Relaxed structures: P63/mmc Nb2AlC(0001) on P63/mmc Cr2AlC(0001)

7 cells of Nb2AlC(0001) on 9 of Cr2AlC(0001), with [1-540] along [11-20]; the film is strained by +3.4% and +3.4% in the plane and −3.1% along its normal. The learned potential PET-MAD placed the film on the substrate, for up to three pairs of terminations. DFT then relaxed up to 6 Å on each side of the interface, with the rest of the substrate held and the rest of the film rigid, and the same atoms of each slab alone.

The interface (32 Al, 32 C, 36 Cr and 28 Nb atoms), relaxed in r2SCAN+rVV10:
128
Lattice="8.4727 0 0 -4.2363 7.3376 0 0 0 38.4" pbc="T T F"
Al -0.005 1.637 7.036
Al 2.819 1.637 7.036
Al 5.644 1.637 7.036
Al -1.417 4.082 7.036
Al 1.407 4.082 7.036
Al 4.231 4.082 7.036
Al -2.829 6.528 7.036
Al -0.005 6.528 7.036
Al 2.819 6.528 7.036
Cr 1.412 0.818 9.212
Cr 4.236 0.818 9.212
Cr 7.06 0.818 9.212
Cr 0 3.264 9.212
Cr 2.824 3.264 9.212
Cr 5.648 3.264 9.212
Cr -1.412 5.71 9.212
Cr 1.412 5.71 9.212
Cr 4.236 5.71 9.212
C 0 0.004 10.27
C 2.824 0.004 10.27
C 5.648 0.004 10.27
C -1.412 2.45 10.27
C 1.412 2.45 10.27
C 4.236 2.45 10.27
C -2.824 4.895 10.27
C 0 4.895 10.27
C 2.824 4.895 10.27
Cr 0.001 1.633 11.351
Cr 2.825 1.633 11.351
Cr 5.649 1.633 11.351
Cr -1.411 4.079 11.351
Cr 1.413 4.079 11.351
Cr 4.237 4.079 11.351
Cr -2.823 6.525 11.351
Cr 0.001 6.525 11.351
Cr 2.825 6.525 11.351
Al 1.416 0.813 13.426
Al 4.242 0.813 13.432
Al 7.049 0.816 13.427
Al -0.003 3.273 13.428
Al 2.823 3.262 13.432
Al 5.646 3.27 13.433
Al -1.413 5.72 13.432
Al 1.399 5.707 13.432
Al 4.227 5.708 13.433
Cr 0.002 1.627 15.483
Cr 2.84 1.602 15.517
Cr 5.638 1.64 15.523
Cr -1.395 4.103 15.515
Cr 1.427 4.077 15.519
Cr 4.234 4.076 15.529
Cr -2.828 6.509 15.517
Cr 0.002 6.519 15.545
Cr 2.793 6.522 15.517
C 5.649 0.015 16.624
C 1.444 2.411 16.558
C 4.263 2.449 16.594
C -1.398 2.488 16.553
C 0.018 4.889 16.616
C 2.815 4.867 16.592
C 5.635 4.909 16.589
C -1.422 7.32 16.617
C 4.191 7.33 16.555
Cr 1.37 0.778 17.608
Cr 7.06 0.877 17.612
Cr 0.051 3.237 17.613
Cr 4.225 0.827 17.689
Cr 2.846 3.204 17.658
Cr 5.685 3.311 17.659
Cr -1.418 5.686 17.684
Cr 1.432 5.706 17.685
Cr 4.175 5.715 17.657
Nb 7.288 0.104 19.959
Nb 1.88 1.373 19.959
Nb 4.824 2.312 19.96
Nb -0.738 3.392 19.962
Nb 2.397 4.425 19.955
Nb -3.024 5.472 19.956
Nb -0.011 6.521 19.971
C 3.629 0.915 21.203
C 6.64 1.925 21.155
C 1.15 3.048 21.161
C 4.223 4.074 21.16
C -1.224 5.136 21.201
C 1.783 6.161 21.203
C -3.602 7.243 21.154
Nb 5.438 0.582 22.38
Nb -0.02 1.627 22.361
Nb 3.002 2.691 22.378
Nb 6.029 3.716 22.376
Nb 0.585 4.768 22.38
Nb 3.624 5.821 22.379
Nb -1.837 6.878 22.377
Al 7.247 0.233 24.567
Al 1.801 1.281 24.567
Al 4.827 2.33 24.567
Al -0.62 3.378 24.567
Al 2.406 4.426 24.567
Al -3.041 5.474 24.567
Al -0.015 6.522 24.567
Nb 5.43 0.584 26.738
Nb -0.016 1.632 26.738
Nb 3.01 2.68 26.738
Nb 6.035 3.728 26.738
Nb 0.589 4.776 26.738
Nb 3.615 5.825 26.738
Nb -1.832 6.873 26.738
C 3.615 0.933 27.933
C 6.641 1.981 27.933
C 1.194 3.03 27.933
C 4.22 4.078 27.933
C -1.227 5.126 27.933
C 1.799 6.174 27.933
C -3.648 7.223 27.933
Nb 7.246 0.231 29.133
Nb 1.799 1.28 29.133
Nb 4.825 2.328 29.133
Nb -0.621 3.376 29.133
Nb 2.405 4.424 29.133
Nb -3.042 5.472 29.133
Nb -0.016 6.521 29.133
Al 5.443 0.583 31.289
Al -0.003 1.631 31.289
Al 3.022 2.679 31.289
Al 6.048 3.728 31.289
Al 0.602 4.776 31.289
Al 3.628 5.824 31.289
Al -1.819 6.872 31.289

The strained slab of P63/mmc Nb2AlC(0001) alone (14 Al, 14 C and 28 Nb atoms), relaxed in r2SCAN+rVV10:
56
Lattice="8.4727 0 0 -4.2363 7.3376 0 0 0 25.6" pbc="T T F"
Nb 7.269 0.214 7.151
Nb 1.822 1.262 7.151
Nb 4.848 2.311 7.151
Nb -0.599 3.359 7.151
Nb 2.427 4.407 7.151
Nb -3.02 5.455 7.151
Nb 0.006 6.503 7.151
C 3.625 0.918 8.254
C 6.651 1.966 8.254
C 1.204 3.015 8.254
C 4.23 4.063 8.254
C -1.216 5.111 8.254
C 1.81 6.159 8.254
C -3.637 7.207 8.254
Nb 5.429 0.574 9.481
Nb -0.018 1.622 9.481
Nb 3.008 2.67 9.481
Nb 6.034 3.718 9.481
Nb 0.587 4.766 9.481
Nb 3.613 5.815 9.481
Nb -1.834 6.863 9.481
Al 7.253 0.224 11.687
Al 1.807 1.272 11.687
Al 4.832 2.321 11.687
Al -0.614 3.369 11.687
Al 2.412 4.417 11.687
Al -3.035 5.465 11.687
Al -0.009 6.514 11.687
Nb 5.436 0.575 13.859
Nb -0.011 1.623 13.859
Nb 3.015 2.671 13.859
Nb 6.041 3.719 13.859
Nb 0.595 4.768 13.859
Nb 3.621 5.816 13.859
Nb -1.826 6.864 13.859
C 3.62 0.924 15.054
C 6.646 1.973 15.054
C 1.2 3.021 15.054
C 4.226 4.069 15.054
C -1.221 5.117 15.054
C 1.805 6.165 15.054
C -3.642 7.214 15.054
Nb 7.252 0.222 16.253
Nb 1.805 1.271 16.253
Nb 4.831 2.319 16.253
Nb -0.615 3.367 16.253
Nb 2.41 4.415 16.253
Nb -3.036 5.463 16.253
Nb -0.01 6.512 16.253
Al 5.449 0.574 18.409
Al 0.002 1.622 18.409
Al 3.028 2.671 18.409
Al 6.054 3.719 18.409
Al 0.608 4.767 18.409
Al 3.634 5.815 18.409
Al -1.813 6.864 18.409

The interface (32 Al, 32 C, 36 Cr and 28 Nb atoms), relaxed in r2SCAN+rVV10:
128
Lattice="8.4727 0 0 -4.2363 7.3376 0 0 0 38.4" pbc="T T F"
Cr 0.002 1.631 7.092
Cr 2.827 1.631 7.092
Cr 5.651 1.631 7.092
Cr -1.41 4.077 7.092
Cr 1.414 4.077 7.092
Cr 4.239 4.077 7.092
Cr -2.822 6.523 7.092
Cr 0.002 6.523 7.092
Cr 2.827 6.523 7.092
C 0.002 0.001 8.103
C 2.826 0.001 8.103
C 5.65 0.001 8.103
C -1.411 2.447 8.103
C 1.414 2.447 8.103
C 4.238 2.447 8.103
C -2.823 4.893 8.103
C 0.002 4.893 8.103
C 2.826 4.893 8.103
Cr 1.416 0.817 9.197
Cr 4.24 0.817 9.197
Cr 7.064 0.817 9.197
Cr 0.004 3.262 9.197
Cr 2.828 3.262 9.197
Cr 5.652 3.262 9.197
Cr -1.408 5.708 9.197
Cr 1.416 5.708 9.197
Cr 4.24 5.708 9.197
Al 0 1.631 11.296
Al 2.824 1.631 11.296
Al 5.648 1.631 11.296
Al -1.412 4.076 11.296
Al 1.412 4.076 11.296
Al 4.236 4.076 11.296
Al -2.824 6.522 11.296
Al 0 6.522 11.296
Al 2.824 6.522 11.296
Cr 1.427 0.807 13.378
Cr 4.242 0.824 13.402
Cr 7.056 0.823 13.374
Cr 0.003 3.264 13.356
Cr 2.833 3.254 13.376
Cr 5.637 3.262 13.376
Cr -1.403 5.72 13.374
Cr 1.417 5.724 13.37
Cr 4.241 5.707 13.366
C 1.419 2.441 14.427
C -1.412 2.453 14.429
C -2.827 4.897 14.436
C 0.009 4.9 14.424
C 2.831 4.898 14.429
C -4.228 7.333 14.433
C 5.66 0.017 14.465
C 4.234 2.451 14.473
C -1.401 7.334 14.468
Cr 0.003 1.629 15.465
Cr 2.822 1.627 15.539
Cr 5.655 1.653 15.537
Cr -1.408 4.089 15.465
Cr 1.423 4.076 15.461
Cr 4.236 4.09 15.518
Cr -2.824 6.517 15.507
Cr 0.021 6.526 15.524
Cr 2.837 6.521 15.492
Al -0.038 3.257 17.388
Al 1.221 0.801 17.647
Al 7.007 0.855 17.606
Al 2.748 3.147 17.625
Al 5.706 3.505 17.628
Al 1.571 5.531 17.593
Al -1.27 5.754 17.591
Al 4.27 0.838 17.665
Al 4.258 5.763 17.667
Nb 8.028 0.11 20.04
Nb 2.595 1.244 20.025
Nb 5.609 2.152 20.019
Nb 0.175 3.29 20.04
Nb 3.203 4.375 20.029
Nb -2.345 5.384 20.043
Nb 0.649 6.44 20.011
C -1.051 1.89 21.207
C 1.961 2.963 21.223
C 4.984 3.956 21.221
C -0.495 5.018 21.205
C 2.528 6.089 21.202
C -2.876 7.147 21.219
C 4.367 0.838 21.25
Nb 6.181 0.494 22.419
Nb 0.74 1.538 22.425
Nb 3.761 2.598 22.419
Nb -1.686 3.636 22.417
Nb 1.339 4.697 22.419
Nb 4.359 5.736 22.446
Nb -1.082 6.779 22.422
Al 8.002 0.145 24.617
Al 2.555 1.193 24.617
Al 5.581 2.241 24.617
Al 0.134 3.289 24.617
Al 3.16 4.338 24.617
Al -2.287 5.386 24.617
Al 0.739 6.434 24.617
Nb 6.185 0.495 26.789
Nb 0.738 1.543 26.789
Nb 3.764 2.592 26.789
Nb -1.683 3.64 26.789
Nb 1.343 4.688 26.789
Nb 4.369 5.736 26.789
Nb -1.078 6.785 26.789
C 4.369 0.845 27.984
C -1.078 1.893 27.984
C 1.948 2.941 27.984
C 4.974 3.99 27.984
C -0.473 5.038 27.984
C 2.553 6.086 27.984
C -2.893 7.134 27.984
Nb 8 0.143 29.183
Nb 2.554 1.191 29.183
Nb 5.58 2.239 29.183
Nb 0.133 3.288 29.183
Nb 3.159 4.336 29.183
Nb -2.288 5.384 29.183
Nb 0.738 6.432 29.183
Al 6.197 0.495 31.34
Al 0.751 1.543 31.34
Al 3.777 2.591 31.34
Al -1.67 3.639 31.34
Al 1.356 4.688 31.34
Al 4.382 5.736 31.34
Al -1.065 6.784 31.34

The interface (32 Al, 32 C, 36 Cr and 28 Nb atoms), relaxed in r2SCAN+rVV10:
128
Lattice="8.4727 0 0 -4.2363 7.3376 0 0 0 38.4" pbc="T T F"
Al -0.005 1.637 7.176
Al 2.819 1.637 7.176
Al 5.644 1.637 7.176
Al -1.417 4.082 7.176
Al 1.407 4.082 7.176
Al 4.231 4.082 7.176
Al -2.829 6.528 7.176
Al -0.005 6.528 7.176
Al 2.819 6.528 7.176
Cr 1.412 0.818 9.352
Cr 4.236 0.818 9.352
Cr 7.06 0.818 9.352
Cr 0 3.264 9.352
Cr 2.824 3.264 9.352
Cr 5.648 3.264 9.352
Cr -1.412 5.71 9.352
Cr 1.412 5.71 9.352
Cr 4.236 5.71 9.352
C 0 0.004 10.409
C 2.824 0.004 10.409
C 5.648 0.004 10.409
C -1.412 2.45 10.409
C 1.412 2.45 10.409
C 4.236 2.45 10.409
C -2.824 4.895 10.409
C 0 4.895 10.409
C 2.824 4.895 10.409
Cr 0.001 1.633 11.491
Cr 2.825 1.633 11.491
Cr 5.649 1.633 11.491
Cr -1.411 4.079 11.491
Cr 1.413 4.079 11.491
Cr 4.237 4.079 11.491
Cr -2.823 6.525 11.491
Cr 0.001 6.525 11.491
Cr 2.825 6.525 11.491
Al 1.397 0.82 13.568
Al 4.238 0.826 13.568
Al 7.058 0.823 13.57
Al -0.012 3.261 13.57
Al 2.816 3.269 13.566
Al 5.648 3.26 13.569
Al -1.416 5.698 13.567
Al 1.414 5.711 13.567
Al 4.228 5.704 13.566
Cr 2.819 1.636 15.634
Cr -2.836 6.509 15.635
Cr 0.006 6.519 15.631
Cr -0.017 1.643 15.675
Cr 5.663 1.63 15.673
Cr -1.42 4.056 15.674
Cr 1.391 4.08 15.657
Cr 4.241 4.057 15.659
Cr 2.832 6.533 15.661
C -1.414 7.334 16.649
C 5.661 0.009 16.727
C 4.222 2.428 16.729
C 1.393 2.451 16.729
C -0.01 4.91 16.731
C 2.818 4.89 16.73
C 5.65 4.867 16.723
C -4.22 7.33 16.736
C 7.06 2.442 16.781
Cr 1.441 0.814 17.738
Cr 4.22 0.787 17.737
Cr 2.803 3.267 17.746
Cr -1.437 5.729 17.739
Cr 7.097 0.796 17.831
Cr 5.612 3.233 17.826
Cr -0.003 3.302 17.83
Cr 1.424 5.719 17.754
Cr 4.24 5.677 17.755
Al -1.41 7.327 19.826
Al 5.561 1.388 19.863
Al 0.24 1.688 19.863
Al 4.106 3.9 19.874
Al -1.578 4.252 19.863
Al 1.359 4.26 19.868
Al 3.004 6.476 19.874
Nb 2.221 1.764 22.076
Nb -2.607 5.909 22.087
Nb 0.445 6.981 22.084
Nb 7.62 0.697 22.189
Nb 5.297 2.835 22.19
Nb -0.166 3.783 22.189
Nb 2.837 4.884 22.194
C 1.025 0.355 23.272
C 4.043 1.382 23.271
C -0.815 5.593 23.279
C -1.404 2.442 23.383
C 1.633 3.471 23.365
C 4.651 4.562 23.365
C 2.198 6.632 23.368
Nb 2.816 0.006 24.49
Nb 5.822 1.045 24.538
Nb 0.412 2.087 24.541
Nb 3.424 3.131 24.531
Nb -2.019 4.216 24.542
Nb 0.983 5.25 24.529
Nb 4.045 6.304 24.529
Al 7.669 0.698 26.715
Al 2.222 1.747 26.715
Al 5.248 2.795 26.715
Al -0.199 3.843 26.715
Al 2.827 4.891 26.715
Al -2.619 5.94 26.715
Al 0.406 6.988 26.715
Nb 2.826 0.002 28.902
Nb 5.852 1.05 28.902
Nb 0.405 2.098 28.902
Nb 3.431 3.146 28.902
Nb -2.015 4.195 28.902
Nb 1.011 5.243 28.902
Nb 4.037 6.291 28.902
C 1.01 0.35 30.066
C 4.036 1.398 30.066
C -1.411 2.446 30.066
C 1.615 3.494 30.066
C 4.641 4.543 30.066
C -0.805 5.591 30.066
C 2.221 6.639 30.066
Nb 7.667 0.698 31.213
Nb 2.22 1.746 31.213
Nb 5.246 2.795 31.213
Nb -0.2 3.843 31.213
Nb 2.826 4.891 31.213
Nb -2.621 5.939 31.213
Nb 0.405 6.987 31.213

The strained slab of P63/mmc Nb2AlC(0001) alone (14 Al, 14 C and 28 Nb atoms), relaxed in r2SCAN+rVV10:
56
Lattice="8.4727 0 0 -4.2363 7.3376 0 0 0 25.6" pbc="T T F"
Al 5.843 1.038 7.188
Al 0.395 2.086 7.189
Al 3.422 3.134 7.188
Al -2.025 4.182 7.188
Al 1 5.23 7.188
Al 4.029 6.277 7.188
Al -1.421 7.327 7.188
Nb 7.678 0.685 9.336
Nb 2.231 1.733 9.336
Nb 5.257 2.781 9.336
Nb -0.19 3.83 9.336
Nb 2.837 4.878 9.336
Nb -2.61 5.926 9.337
Nb 0.416 6.974 9.336
C 1.008 0.342 10.544
C 4.034 1.39 10.544
C 7.06 2.438 10.544
C 1.613 3.486 10.544
C 4.639 4.535 10.544
C -0.808 5.583 10.544
C 2.218 6.631 10.544
Nb 5.838 1.046 11.744
Nb 0.392 2.094 11.744
Nb 3.417 3.142 11.744
Nb -2.03 4.19 11.744
Nb 0.997 5.239 11.744
Nb 4.022 6.287 11.744
Nb -1.424 7.335 11.744
Al 7.661 0.691 13.916
Al 2.215 1.739 13.916
Al 5.241 2.787 13.916
Al -0.206 3.835 13.916
Al 2.82 4.883 13.916
Al -2.627 5.932 13.916
Al 0.399 6.98 13.916
Nb 5.845 1.042 16.102
Nb 0.398 2.09 16.102
Nb 3.424 3.139 16.102
Nb -2.023 4.187 16.102
Nb 1.003 5.235 16.102
Nb 4.029 6.283 16.102
Nb -1.418 7.331 16.102
C 1.003 0.342 17.267
C 4.029 1.39 17.267
C 7.055 2.438 17.267
C 1.608 3.486 17.267
C 4.634 4.535 17.267
C -0.813 5.583 17.267
C 2.213 6.631 17.267
Nb 7.66 0.69 18.413
Nb 2.213 1.739 18.413
Nb 5.239 2.787 18.413
Nb -0.208 3.835 18.413
Nb 2.818 4.883 18.413
Nb -2.628 5.931 18.413
Nb 0.397 6.98 18.413
